Relaxed crystal structures

ErNi4Ge (Cmmm), relaxed in r2SCAN:
{"group": "Cmmm", "cell": {"a": 4.965, "b": 8.224, "c": 3.968}, "sites": [["Er", "2a", 0, 0, 0], ["Ni", "4f", 0.25, 0.25, 0.5], ["Ni", "4i", 0, 0.3342, 0], ["Ge", "2c", 0.5, 0, 0.5]]}

SrCu4Si (Cmmm), relaxed in r2SCAN:
{"group": "Cmmm", "cell": {"a": 5.373, "b": 8.715, "c": 4.023}, "sites": [["Sr", "2a", 0, 0, 0], ["Cu", "4f", 0.25, 0.25, 0.5], ["Cu", "4i", 0, 0.346, 0], ["Si", "2c", 0.5, 0, 0.5]]}

LaNi4Ge (Cmmm), relaxed in r2SCAN:
{"group": "Cmmm", "cell": {"a": 5.168, "b": 8.399, "c": 4.019}, "sites": [["La", "2a", 0, 0, 0], ["Ni", "4f", 0.25, 0.25, 0.5], ["Ni", "4i", 0, 0.3337, 0], ["Ge", "2c", 0.5, 0, 0.5]]}
